Relaxed structures: I4/mmm Pt2Si(112) on Pna21 CdP2(100)

5 cells of Pt2Si(112) on 4 of CdP2(100), with [1-10] along [010]; the film is strained by +1.5% and −3.0% in the plane and +0.6% along its normal. The learned potential PET-MAD placed the film on the substrate, for up to three pairs of terminations. DFT then relaxed up to 6 Å on each side of the interface, with the rest of the substrate held and the rest of the film rigid, and the same atoms of each slab alone.

The interface (32 Cd, 64 P, 60 Pt and 30 Si atoms), relaxed in r2SCAN+rVV10:
186
Lattice="0 5.4024 0 -20.6803 0 0 0 0 43.2" pbc="T T F"
P -16.158 2.498 6.672
P -10.988 2.498 6.672
P -5.818 2.498 6.672
P -0.648 2.498 6.672
Cd -17.885 0.645 6.957
Cd -12.715 0.645 6.957
Cd -7.545 0.645 6.957
Cd -2.375 0.645 6.957
P -17.269 3.843 7.964
P -12.099 3.843 7.964
P -6.929 3.843 7.964
P -1.759 3.843 7.964
P -19.97 1.497 8.117
P -14.8 1.497 8.117
P -9.63 1.497 8.117
P -4.46 1.497 8.117
P -18.892 3.017 9.223
P -13.722 3.017 9.223
P -8.552 3.017 9.223
P -3.382 3.017 9.223
Cd -20.666 4.845 9.563
Cd -15.496 4.845 9.563
Cd -10.326 4.845 9.563
Cd -5.156 4.845 9.563
Cd -18.093 2.16 11.456
Cd -12.922 2.16 11.456
Cd -7.752 2.16 11.456
Cd -2.582 2.16 11.456
P -16.305 0.318 11.791
P -11.135 0.318 11.791
P -5.965 0.318 11.791
P -0.795 0.318 11.791
P -17.323 4.176 12.915
P -12.153 4.176 12.915
P -6.983 4.176 12.915
P -1.813 4.176 12.915
P -19.908 1.226 13.039
P -14.738 1.226 13.039
P -9.568 1.226 13.039
P -4.398 1.226 13.039
P -18.89 5.085 14.163
P -13.72 5.085 14.163
P -8.55 5.085 14.163
P -3.38 5.085 14.163
Cd -20.677 3.242 14.498
Cd -15.507 3.242 14.498
Cd -10.337 3.242 14.498
Cd -5.167 3.242 14.498
Cd -18.093 0.541 16.416
Cd -12.922 0.541 16.416
Cd -7.752 0.541 16.416
Cd -2.582 0.541 16.416
P -16.305 2.384 16.751
P -11.135 2.384 16.751
P -5.965 2.384 16.751
P -0.795 2.384 16.751
P -17.323 3.927 17.875
P -12.153 3.927 17.875
P -6.983 3.927 17.875
P -1.813 3.927 17.875
P -19.908 1.475 17.999
P -14.738 1.475 17.999
P -9.568 1.475 17.999
P -4.398 1.475 17.999
P -18.89 3.019 19.122
P -13.72 3.019 19.122
P -8.55 3.019 19.122
P -3.38 3.019 19.122
Cd -20.677 4.861 19.457
Cd -15.507 4.861 19.457
Cd -10.337 4.861 19.457
Cd -5.167 4.861 19.457
Cd -18.034 2.061 21.326
Cd -2.569 2.075 21.307
Cd -7.643 2.179 21.343
Cd -13.079 2.233 21.444
P -11.296 0.349 21.667
P -5.848 0.346 21.744
P -0.739 0.324 21.65
P -16.176 0.286 21.792
P -9.604 1.268 22.747
P -1.743 4.114 22.661
P -17.383 4.162 22.75
P -7.007 4.258 22.811
P -19.886 1.226 22.939
P -12.329 4.278 22.897
P -4.24 1.168 23.015
P -14.819 1.395 23.131
P -19.048 4.893 23.945
P -8.628 5.21 24.024
P -3.242 4.865 24.05
Cd -10.42 3.209 24.2
P -13.566 0.031 24.37
Cd -5.202 3.207 24.364
Cd -0.232 3.106 24.51
Cd -16.301 3.024 24.715
Si -8.272 0.806 26.176
Si -12.351 0.958 26.233
Pt -14.824 4.784 26.243
Pt -18.84 5.026 26.244
Pt -2.217 5.057 26.189
Si -0.184 1.027 26.434
Pt -18.703 2.3 26.41
Pt -2.205 2.34 26.376
Si -16.725 0.876 26.474
Si -4.272 0.978 26.498
Pt -10.407 4.857 26.457
Pt -6.196 4.91 26.472
Pt -14.519 2.055 26.602
Pt -10.284 2.09 26.619
Pt -6.324 2.171 26.565
Si -2.058 3.68 28.335
Pt -12.492 4.998 28.333
Pt -12.413 2.285 28.447
Si -14.478 3.616 28.407
Si -18.644 3.658 28.38
Pt -16.574 4.939 28.439
Pt -8.28 5.007 28.396
Pt -0.047 5.021 28.388
Pt -16.591 2.264 28.485
Pt -8.267 2.301 28.512
Pt -4.112 2.33 28.491
Pt -0.002 2.329 28.465
Si -10.363 3.652 28.466
Si -6.211 3.66 28.456
Pt -4.082 5.004 28.486
Si -12.34 0.916 30.426
Pt -1.973 2.304 30.443
Pt -18.542 4.989 30.438
Pt -14.393 4.98 30.448
Si -20.591 0.938 30.453
Si -16.466 0.918 30.468
Si -8.201 0.921 30.451
Si -4.036 0.943 30.474
Pt -18.534 2.289 30.472
Pt -14.403 2.276 30.463
Pt -10.284 2.276 30.467
Pt -6.117 2.284 30.468
Pt -10.267 4.991 30.462
Pt -6.124 4.998 30.464
Pt -1.965 4.999 30.455
Pt -20.516 2.284 32.481
Pt -16.38 2.284 32.481
Pt -12.244 2.284 32.481
Pt -8.108 2.284 32.481
Pt -3.972 2.284 32.481
Si -18.45 3.633 32.49
Si -14.313 3.633 32.49
Si -10.177 3.633 32.49
Si -6.041 3.633 32.49
Si -1.905 3.633 32.49
Pt -20.515 4.98 32.483
Pt -16.379 4.98 32.483
Pt -12.243 4.98 32.483
Pt -8.107 4.98 32.483
Pt -3.971 4.98 32.483
Si -20.419 0.934 34.536
Si -16.283 0.934 34.536
Si -12.147 0.934 34.536
Si -8.011 0.934 34.536
Si -3.875 0.934 34.536
Pt -18.343 2.276 34.501
Pt -14.207 2.276 34.501
Pt -10.071 2.276 34.501
Pt -5.935 2.276 34.501
Pt -1.799 2.276 34.501
Pt -18.343 4.99 34.498
Pt -14.207 4.99 34.498
Pt -10.071 4.99 34.498
Pt -5.935 4.99 34.498
Pt -1.799 4.99 34.498
Pt -20.357 2.305 36.467
Pt -16.221 2.305 36.467
Pt -12.085 2.305 36.467
Pt -7.949 2.305 36.467
Pt -3.813 2.305 36.467
Pt -20.358 4.967 36.467
Pt -16.222 4.967 36.467
Pt -12.086 4.967 36.467
Pt -7.95 4.967 36.467
Pt -3.814 4.967 36.467
Si -18.291 3.637 36.573
Si -14.155 3.637 36.573
Si -10.019 3.637 36.573
Si -5.882 3.637 36.573
Si -1.746 3.637 36.573

The strained slab of I4/mmm Pt2Si(112) alone (60 Pt and 30 Si atoms), relaxed in r2SCAN+rVV10:
90
Lattice="0 5.4024 0 -20.6803 0 0 0 0 24" pbc="T T F"
Si -16.57 0.924 6.91
Si -12.434 0.924 6.91
Si -8.298 0.925 6.91
Si -4.162 0.925 6.91
Si -0.026 0.925 6.91
Pt -18.636 2.246 7.031
Pt -14.5 2.246 7.031
Pt -10.364 2.246 7.031
Pt -6.228 2.246 7.031
Pt -2.092 2.246 7.03
Pt -18.636 5.005 7.03
Pt -14.5 5.005 7.03
Pt -10.364 5.005 7.03
Pt -6.228 5.005 7.03
Pt -2.092 5.005 7.03
Pt -20.665 2.284 8.982
Pt -16.529 2.284 8.982
Pt -12.393 2.284 8.982
Pt -8.257 2.284 8.982
Pt -4.121 2.284 8.982
Si -18.595 3.626 8.963
Si -14.459 3.626 8.963
Si -10.323 3.626 8.963
Si -6.187 3.626 8.963
Si -2.051 3.626 8.963
Pt -20.665 4.968 8.982
Pt -16.529 4.968 8.981
Pt -12.393 4.968 8.981
Pt -8.257 4.968 8.981
Pt -4.121 4.968 8.981
Si -20.585 0.924 10.978
Si -16.449 0.924 10.978
Si -12.313 0.924 10.978
Si -8.177 0.924 10.978
Si -4.041 0.924 10.978
Pt -18.518 2.272 10.994
Pt -14.382 2.272 10.994
Pt -10.245 2.272 10.994
Pt -6.109 2.272 10.994
Pt -1.973 2.272 10.994
Pt -18.517 4.979 10.995
Pt -14.381 4.979 10.995
Pt -10.245 4.979 10.995
Pt -6.109 4.979 10.995
Pt -1.973 4.979 10.995
Pt -20.499 2.276 13.015
Pt -16.363 2.276 13.015
Pt -12.227 2.276 13.015
Pt -8.091 2.276 13.015
Pt -3.955 2.276 13.015
Si -18.433 3.625 13.023
Si -14.297 3.625 13.023
Si -10.161 3.625 13.023
Si -6.024 3.625 13.023
Si -1.888 3.625 13.023
Pt -20.498 4.973 13.016
Pt -16.362 4.973 13.016
Pt -12.226 4.973 13.016
Pt -8.09 4.973 13.016
Pt -3.954 4.973 13.016
Pt -18.327 2.268 15.034
Pt -14.191 2.268 15.034
Pt -10.055 2.268 15.034
Pt -5.918 2.268 15.034
Pt -1.782 2.268 15.034
Pt -18.327 4.982 15.032
Pt -14.19 4.982 15.032
Pt -10.054 4.982 15.032
Pt -5.918 4.982 15.032
Pt -1.782 4.982 15.032
Si -20.402 0.927 15.069
Si -16.266 0.927 15.069
Si -12.13 0.927 15.069
Si -7.994 0.927 15.069
Si -3.858 0.927 15.069
Pt -20.34 2.298 17
Pt -16.204 2.298 17
Pt -12.068 2.298 17
Pt -7.932 2.298 17
Pt -3.796 2.298 17
Pt -20.341 4.96 17
Pt -16.205 4.96 17
Pt -12.069 4.96 17
Pt -7.933 4.96 17
Pt -3.797 4.96 17
Si -18.274 3.629 17.107
Si -14.138 3.629 17.107
Si -10.002 3.629 17.107
Si -5.866 3.629 17.107
Si -1.73 3.629 17.107
